Relaxed structures: amorphous Al88Sr12 oxide

A learned potential made each cell by melting and quenching, and DFT then relaxed it at 0 K.

A cell of the glass, with its volume free (Al36O59Sr5), relaxed in r2SCAN+rVV10:
100
Lattice="10.6431 0 0 0 10.6431 0 0 0 10.6431" pbc="T T T"
O 1.159 7.813 0.032
Al 3.381 5.165 0.48
O 3.763 6.939 0.454
Al 3.812 10.571 0.48
O 6.331 3.051 0.556
O 9.42 7.586 0.584
O 10.436 9.995 0.974
Al 8.91 0.325 1.15
O 1.661 5.267 1.169
O 0.632 2.037 1.348
Al 0.401 3.932 1.321
Al 0.314 6.703 1.264
Al 7.768 7.874 1.261
O 5.166 0.417 1.404
O 7.735 9.707 1.494
O 5.826 8.158 1.606
O 9.851 5.304 1.668
O 2.681 9.893 1.657
O 4.429 4.675 1.851
Al 5.934 3.743 2.106
Al 6.058 9.811 2.13
Al 1.04 9.602 2.171
O 8.898 1.325 2.559
O 0.754 7.85 2.68
O 7.209 4.94 2.81
Sr 3.383 7.329 2.802
Al 10.523 1.768 3.046
O 8.209 7.363 3.026
Al 8.893 5.647 3.088
O 0.389 3.499 3.169
O 0.676 0.105 3.461
O 5.761 2.63 3.474
Sr 3.88 1.075 3.59
O 5.525 9.935 3.79
Al 6.384 5.877 4.08
O 10.371 5.886 4.213
O 5.304 7.2 4.196
O 2.496 5.443 4.254
Al 0.969 4.616 4.355
Al 0.612 7.453 4.568
Sr 7.72 0.852 4.739
Al 8.285 7.776 4.803
O 2.197 8.173 4.859
O 10.098 1.688 4.969
Al 5.424 8.718 5.044
Al 0.734 0.395 5.211
Al 5.71 3 5.216
O 5.552 4.833 5.167
O 7.821 6.097 5.154
Al 3.806 5.031 5.328
O 9.838 8.38 5.26
O 2.242 1.172 5.38
O 3.825 3.283 5.515
O 7.143 8.906 5.526
O 7.469 3.194 5.738
O 5.564 1.328 5.872
O 0.992 3.677 5.857
Al 2.408 2.629 6.255
Al 9.944 2.935 6.273
Al 7.753 4.798 6.437
O 4.31 8.615 6.375
Al 2.677 7.656 6.523
O 0.87 7.133 6.711
O 0.489 10.175 6.681
O 3.494 5.923 6.807
O 9.392 4.494 6.885
Al 10.492 8.542 7.012
O 8.566 10.626 7.165
Al 7.47 9.327 7.292
Al 5.362 0.93 7.538
O 10.044 2.083 7.771
O 7.986 7.751 7.775
O 3.701 0.335 7.907
O 5.969 9.919 7.95
Al 10.126 0.326 8.037
O 2.436 2.839 7.967
O 6.927 5.127 7.963
Al 4.258 9.257 8.093
Sr 0.764 4.799 8.186
O 2.689 8.361 8.209
Al 4.086 5.582 8.472
O 5.828 2.142 8.656
Al 6.94 6.71 8.68
O 10.156 9.159 8.682
Al 2.592 1.346 8.816
O 5.137 7.031 8.796
Sr 8.03 3.091 9.204
O 1.008 0.75 9.282
O 2.547 5.893 9.298
O 4.326 4.319 9.748
Al 2.639 7.59 9.791
O 4.252 9.191 10.022
Al 5.021 2.698 10.092
O 9.108 1.093 10.222
O 10.548 3.622 10.218
O 3.568 1.539 10.316
Al 0.078 1.852 10.315
Al 10.36 8.769 10.337
O 6.997 7.133 10.412
Al 5.276 7.716 10.601

A cell of the glass, with its volume free (Al36O59Sr5), relaxed in r2SCAN+rVV10:
100
Lattice="10.4787 0 0 0 10.4787 0 0 0 10.4787" pbc="T T T"
O 1.881 6.868 0.094
O 5.566 10.464 0.29
O 9.575 1.71 0.536
O 9.26 6.971 0.458
Al 0.311 6.185 0.595
Al 6.42 3.785 0.743
Al 5.659 6.642 0.741
O 0.844 10.039 0.659
O 4.653 2.923 0.766
Al 0.35 2.819 1.074
Al 8.234 8.209 1.068
Al 2.296 0.41 1.306
O 0.591 4.632 1.503
O 3.021 9.152 1.486
O 1.986 2.27 1.652
Al 2.378 7.506 1.669
Al 4.73 9.742 1.739
Sr 7.519 0.974 1.848
O 5.878 5.261 1.78
O 5.265 7.987 1.782
O 9.114 9.563 1.786
Al 3.693 2.471 2.139
O 0.686 7.587 2.184
Al 0.275 9.265 2.241
O 3.781 0.758 2.398
O 6.916 3.128 2.368
O 3.148 6.238 2.581
O 7.743 7.504 2.753
O 10.137 2.711 2.885
O 5.914 9.983 3.033
O 1.004 0.067 3.235
Al 0.329 4.297 3.283
Al 5.976 4.287 3.263
O 4.264 3.588 3.385
Al 6.232 8.293 3.35
Al 10.345 1.275 3.851
O 9.796 5.496 3.881
Al 8.831 6.878 4.035
O 8.71 0.644 4.078
Al 3.434 6.836 4.181
O 5.1 7.355 4.41
O 1.545 3.67 4.463
O 2.328 8.113 4.53
O 9.756 8.407 4.56
Al 3.247 3.978 4.727
Sr 3.22 10.435 4.801
O 6.427 4.543 4.906
Al 8.537 9.672 5.024
O 7.03 8.822 5.054
O 3.091 5.58 5.422
Al 0.854 8.24 5.429
O 0.227 1.642 5.563
Sr 7.886 2.477 5.615
O 8.061 6.503 5.61
Al 5.713 8.04 5.94
O 3.359 2.755 5.988
O 5.795 1.467 6.057
Al 1.495 2.754 6.19
O 0.464 6.764 6.416
O 4.623 9.317 6.366
Al 6.767 5.341 6.473
O 1.239 9.567 6.474
O 8.996 10.229 6.623
Al 1.91 5.764 6.816
Al 9.216 6.572 6.938
Al 5.631 0.061 7.09
Al 0.209 0.396 7.05
O 5.689 6.668 7.061
Al 4.787 2.594 7.244
O 1.067 4.207 7.179
O 6.218 3.78 7.417
O 1.53 1.541 7.578
O 8.148 5.364 7.764
O 2.895 6.562 7.97
O 6.83 9.59 7.975
O 9.009 2.931 8.081
O 4.861 1.055 8.283
O 8.938 7.691 8.254
Al 8.623 9.451 8.255
Al 4.556 6.846 8.456
O 3.666 3.153 8.62
Al 10.439 3.822 8.601
Al 7.479 3.592 8.742
O 10.212 10.299 8.726
Al 2.349 2.057 9.023
Sr 2.219 8.916 9.016
O 4.662 8.454 9.143
O 10.214 5.372 9.411
Al 8.509 6.19 9.485
Al 6.22 9.167 9.639
O 1.061 3.044 9.785
O 6.597 2.478 9.896
O 4.903 5.868 9.855
Al 4.947 1.566 9.98
O 3.041 0.885 10.147
O 7.551 4.76 10.142
O 8.167 9.689 10.065
Al 9.758 0.09 10.445
Sr 2.977 4.71 10.412
O 6.941 7.589 10.381

A cell of the glass, with its volume free (Al36O59Sr5), relaxed in r2SCAN+rVV10:
100
Lattice="10.527 0 0 0 10.527 0 0 0 10.527" pbc="T T T"
O 0.175 6.328 0.11
O 0.521 3.768 0.204
Al 0.994 7.842 0.204
Sr 8.96 9.886 0.498
O 2.742 7.455 0.551
Al 3.299 1.609 0.845
O 9.747 1.674 1.059
O 2.866 3.503 1.287
Al 0.074 5.096 1.284
O 5.149 8.537 1.255
Al 7.941 6.559 1.551
O 0.369 8.705 1.551
Sr 5.055 4.458 1.714
O 2.112 0.57 1.782
O 8.997 5.142 2.031
Al 3.755 7.897 2.038
O 7.073 0.208 2.254
O 8.238 8.091 2.296
O 4.274 1.652 2.463
Al 10.304 1.967 2.711
O 1.087 5.293 2.687
Al 1.171 9.723 2.654
O 6.845 5.785 2.779
Al 2.217 4.003 2.886
Al 5.986 1.371 2.977
O 6.58 3.036 3.014
O 2.803 8.941 3.054
O 4.406 6.686 3.18
Al 7.459 9.346 3.222
O 10.371 0.335 3.273
Al 2.748 1.281 3.33
O 1.42 2.516 3.344
Al 7.878 4.211 3.26
O 9.248 3.004 3.722
O 3.59 4.27 3.906
Al 6.124 6.908 3.992
O 6.033 8.693 4.081
Sr 10.262 6.823 4.154
O 0.747 8.979 4.457
O 5.626 0.839 4.645
Al 3.756 5.838 4.721
O 8.451 9.567 4.675
O 2.621 0.345 4.783
Al 2.545 8.915 4.846
Al 10.081 10.21 4.917
O 2.43 7.098 5.035
O 7.728 4.437 5.128
O 7.772 7.05 5.131
O 5.467 5.965 5.4
Al 5.484 9.797 5.372
Al 8.969 3.179 5.496
Sr 5.753 2.935 5.759
O 4.045 8.983 5.961
O 0.178 0.949 6.064
Al 8.005 8.533 6.191
O 3.059 5.211 6.334
Al 7.056 5.79 6.296
Al 2.055 0.767 6.427
O 8.283 1.904 6.483
O 10.098 4.065 6.457
O 2.081 2.535 6.55
Al 1.995 6.56 6.673
O 6.65 9.649 6.742
O 0.302 6.985 6.862
O 9.485 9.418 6.868
O 1.721 9.535 6.927
Al 2.877 3.862 7.321
Al 9.437 0.847 7.415
Al 0.583 3.036 7.375
O 3.566 0.546 7.577
O 7.639 7.179 7.552
Al 0.359 8.608 7.619
Al 3.364 9.206 7.648
O 6.673 4.558 7.659
O 4.394 3.36 7.908
O 2.718 7.407 7.991
Al 6.925 0.008 8.27
O 6.121 1.59 8.359
O 1.495 4.234 8.371
O 0.051 1.826 8.518
Sr 9.54 5.645 8.644
O 8.503 0.391 8.824
Al 4.292 1.66 8.797
Al 7.04 3.136 8.858
Al 5.109 4.802 8.895
O 5.312 6.593 9.022
Al 6.821 7.471 9.126
O 4.023 8.911 9.249
O 0.335 8.68 9.334
O 8.64 3.425 9.391
Al 3.619 7.084 9.502
O 6.602 9.244 9.494
O 2.843 2.258 9.727
O 3.478 5.196 9.714
Al 9.936 2.508 10.083
O 5.913 3.771 10.064
Al 2.231 3.91 10.101
O 4.622 0.755 10.429
O 7.775 6.725 10.365
Al 5.096 9.592 10.448

A cell of the glass, with its volume free (Al36O59Sr5), relaxed in r2SCAN+rVV10:
100
Lattice="10.555 0 0 0 10.555 0 0 0 10.555" pbc="T T T"
Al 9.272 4.875 0.147
Al 7.52 7.267 0.312
O 9.306 0.554 0.447
O 8.667 3.144 0.377
O 6.008 2.196 0.609
O 6.443 10.056 0.605
O 2.441 5.759 0.685
O 8.692 8.483 0.801
O 1.034 8.316 0.932
O 8.004 5.741 0.988
Al 2.38 9.546 1.027
Al 3.294 4.3 1.085
Al 0.868 6.394 1.079
Al 5.199 8.796 1.231
O 3.974 0.508 1.371
Al 6.172 5.446 1.448
Al 7.403 2.747 1.489
Al 0.636 3.091 1.522
O 0.001 4.711 1.485
O 6.155 7.308 1.503
Al 5.762 0.782 1.8
O 2.353 3.014 1.948
Al 10.11 8.541 1.895
O 3.58 8.486 2.009
O 1.536 0.148 2.121
O 4.657 4.717 2.124
Al 9.423 0.844 2.221
Al 2.785 1.35 2.37
O 7.68 1.259 2.417
O 6.926 4.06 2.519
O 10.241 2.271 2.745
O 10.507 6.958 2.665
O 9.636 9.839 2.995
O 5.614 9.855 2.974
O 5.239 1.861 3.29
Al 5.336 3.672 3.504
Al 3.825 7.877 3.629
Sr 9.017 4.604 3.811
O 2.506 6.73 3.936
Al 4.573 0.223 4.135
O 2.999 1.179 4.219
Al 0.791 6.787 4.224
O 3.646 3.925 4.299
O 4.933 6.65 4.431
Sr 7.611 9.947 4.461
O 3.724 9.171 4.804
Al 3.545 5.583 4.856
Sr 0.871 10.426 4.866
O 6.122 4.359 5.001
O 0.514 5.273 5.046
O 8.006 6.684 4.983
O 0.097 8.081 5.153
Al 3.218 2.592 5.337
Al 6.355 6.302 5.572
O 5.432 0.12 5.677
O 9.27 0.68 5.898
Al 9.203 7.531 5.957
O 1.745 2.821 6.237
O 9.043 3.738 6.221
Al 1.438 4.557 6.372
Al 4.705 9.15 6.378
O 4.529 2.486 6.501
O 2.983 5.418 6.496
O 5.922 7.865 6.539
O 8.392 8.927 6.636
O 6.977 2.048 6.722
Al 8.707 2.118 6.701
Al 6.009 3.639 6.68
O 6.484 5.399 7.132
Al 5.551 1.088 7.212
O 9.586 6.609 7.388
Al 9.366 4.844 7.48
Al 9.379 10.301 7.519
O 3.407 9.461 7.558
O 0.554 10.038 7.581
O 0.588 4.773 7.929
Al 7.083 8.598 7.911
O 5.819 9.913 7.963
O 9.358 1.593 8.284
Al 1.839 9.22 8.38
O 6.012 3.532 8.522
O 1.699 7.512 8.529
Al 0.365 6.481 8.573
Sr 2.128 2.07 8.666
O 4.586 1.232 8.845
Al 6.787 5.203 8.875
O 8.282 9.741 8.856
O 8.521 4.712 8.995
O 7.148 7.242 9.127
Al 4.311 9.996 9.131
Sr 3.789 6.37 9.156
Al 5.097 2.719 9.75
O 2.462 10.12 9.811
Al 9.577 1.96 9.967
O 3.587 3.52 10.087
O 4.543 8.576 10.125
O 10.326 6.27 10.182
O 5.757 5.297 10.297
O 0.592 2.524 10.402
Al 8.078 9.944 10.553

A cell of the glass, with its volume free (Al36O59Sr5), relaxed in r2SCAN+rVV10:
100
Lattice="10.4491 0 0 0 10.4491 0 0 0 10.4491" pbc="T T T"
O 9.655 5.571 0.032
Al 2.987 4.83 0.17
Al 7.918 3.037 0.276
O 1.512 3.86 0.324
O 1.975 1.078 0.654
O 7.558 1.401 0.843
Al 2.652 7.534 0.823
O 6.136 3.564 1.014
O 10.073 9.783 1.002
O 4.197 8.41 1.131
Al 6.091 0.388 1.187
Al 2.071 2.572 1.443
Al 8.635 0.166 1.565
O 3.654 3.514 1.566
O 8.848 3.802 1.636
Sr 6.394 7.325 1.555
Al 9.328 5.629 1.816
O 3.077 5.9 1.753
O 7.192 9.604 1.783
O 1.313 7.654 1.931
O 9.135 7.447 2.105
O 5.06 1.013 2.413
Al 5.247 2.74 2.383
Al 0.057 8.788 2.446
O 9.353 1.231 2.795
Al 8.525 2.756 3.027
Al 3.849 4.743 2.951
O 0.238 5.487 3.041
O 1.421 2.634 3.069
Al 1.824 6.36 3.12
O 8.01 5.661 3.175
O 1.154 10.039 3.222
O 5.319 5.581 3.355
Sr 3.448 9.621 3.356
O 6.791 3.029 3.464
Al 0.646 1.151 3.773
Al 8.551 7.375 3.821
O 4.24 3.16 3.939
Al 6.734 4.766 3.992
O 9.492 8.906 4.012
O 2.555 4.977 4.111
O 2.509 7.519 4.225
O 9.157 3.426 4.511
Al 9.981 4.967 4.561
Al 2.512 3.26 4.665
O 7.083 7.641 4.788
O 2.052 1.621 5.145
O 7.227 10.333 5.098
O 10.004 1.024 5.23
Al 8.914 10.084 5.245
O 9.333 6.453 5.278
Sr 5.753 1.673 5.424
O 4.602 9.122 5.488
Sr 4.223 6.57 5.644
O 6.961 4.93 5.734
O 0.596 4.196 5.755
Sr 0.826 8.177 5.799
Al 6.352 9.005 5.91
Al 9.94 2.655 6.032
Al 7.708 6.504 6.202
O 2.959 3.856 6.648
O 9.172 9.156 6.701
O 2.18 9.841 6.735
Al 1.901 1.105 6.834
O 8.554 2.637 7.138
Al 1.584 4.909 7.076
O 2.256 6.535 7.09
O 6.492 7.528 7.102
Al 3.949 9.833 7.061
O 5.7 3.264 7.249
O 5.753 10.232 7.306
O 0.521 2.042 7.431
Al 7.361 3.95 7.444
O 3.567 1.362 7.509
Al 4.074 3.066 7.793
O 8.225 5.677 7.775
O 3.788 8.555 8.324
O 0.398 4.942 8.384
O 0.36 7.752 8.412
Al 9.455 9.145 8.444
Al 9.512 1.491 8.465
Al 2.181 7.63 8.577
O 8.189 0.214 8.748
Al 9.642 6.39 8.838
Al 6.843 7.234 8.826
O 0.142 0.031 8.938
Al 6.507 10.256 8.867
O 7.212 3.673 9.234
O 8.5 7.785 9.173
O 4.08 4.013 9.373
O 6.115 8.651 9.59
O 9.517 2.639 9.83
Al 0.043 4.091 9.885
Al 5.761 4.352 9.931
O 6.059 6.058 9.884
O 2.62 6.415 9.856
Al 4.363 9.127 9.942
O 5.22 0.337 10.079
O 2.192 8.914 10.123
Al 1.049 10.259 10.425

A cell of the glass, with its volume free (Al36O59Sr5), relaxed in r2SCAN+rVV10:
100
Lattice="10.7994 0 0 0 10.7994 0 0 0 10.7994" pbc="T T T"
Al 5.074 3.863 0.095
O 5.049 10.663 0.35
Al 4.454 6.889 0.456
O 10.2 0.901 1.083
O 5.148 5.26 1.114
O 2.829 6.511 1.105
Al 1.243 5.826 1.183
O 10.726 6.971 1.21
O 2.284 10.306 1.155
O 5.077 2.612 1.344
O 2.103 2.247 1.385
Al 1.136 0.72 1.638
O 8.174 7.953 1.65
Al 5.574 0.757 1.782
O 5.111 7.798 1.817
Al 8.975 1.45 2.286
O 7.185 1.493 2.29
Al 3.59 2.412 2.371
Al 9.568 7.293 2.424
Al 6.653 8.331 2.367
O 6.382 10.04 2.547
O 9.264 3.14 2.617
Sr 6.898 3.852 2.717
O 1.019 4.98 2.771
O 4.259 0.917 2.947
Sr 4.025 5.981 3.214
O 0.864 0.191 3.311
O 3.312 3.72 3.428
Al 10.235 4.386 3.353
O 9.069 5.813 3.383
Sr 3.129 9.68 3.399
O 8.874 0.241 3.644
O 10.14 8.374 3.73
Al 7.07 0.22 3.847
O 6.804 7.49 4.101
Al 10.338 10.175 4.063
Al 1.864 4.109 4.419
Al 7.97 6.268 4.73
O 0.138 3.876 4.847
O 4.03 7.785 4.923
O 6.557 1.555 5.004
O 6.964 4.861 4.993
O 6.136 9.929 5.033
Al 5.668 8.271 5.271
O 3.63 0.022 5.474
O 2.696 5.433 5.455
Al 10.428 7.971 5.485
O 2.401 2.919 5.77
O 10.429 9.732 5.761
O 1.211 7.606 5.887
Al 5.258 0.508 5.954
O 9.087 6.872 6.008
Al 2.819 7.129 6.057
Al 2.771 1.281 6.303
Al 7.557 1.54 6.475
O 9.194 1.147 6.564
Al 6.393 4.447 6.611
Al 3.103 4.246 6.775
O 4.759 4.522 7.031
O 5.964 8.077 6.994
Sr 10.762 2.941 7.104
O 6.606 0.237 7.215
O 1.377 0.81 7.193
O 4.332 1.697 7.161
Al 9.818 10.462 7.24
O 7.192 3.012 7.323
O 7.256 5.585 7.613
Al 7.042 9.371 7.614
O 3.367 7.604 7.711
O 8.726 9.122 7.656
Al 8.906 6.248 7.751
O 10.143 5.094 8.046
O 1.961 4.36 8.07
Al 4.942 7.976 8.594
Al 1.396 0.406 8.894
Al 4.349 1.836 8.908
O 10.357 10.78 8.892
Al 0.805 5.289 8.985
Al 7.329 2.808 9.098
Al 2.258 8.02 9.072
O 6.08 9.309 9.099
O 0.94 6.978 9.266
O 3.236 0.598 9.366
Al 6.928 5.84 9.355
O 8.396 6.784 9.391
O 6.031 1.633 9.471
O 8.939 2.508 9.508
O 1.686 9.57 9.48
O 5.411 6.625 9.656
O 0.888 1.857 9.811
O 3.708 3.215 9.926
O 6.6 4.177 9.957
Al 6.446 10.743 10.048
Al 9.616 1.049 10.123
O 3.767 8.346 10.097
Sr 9.727 8.548 10.244
O 8.129 0.011 10.424
Al 1.953 3.021 10.539
Al 3.332 10.084 10.581
O 1.127 4.596 10.652
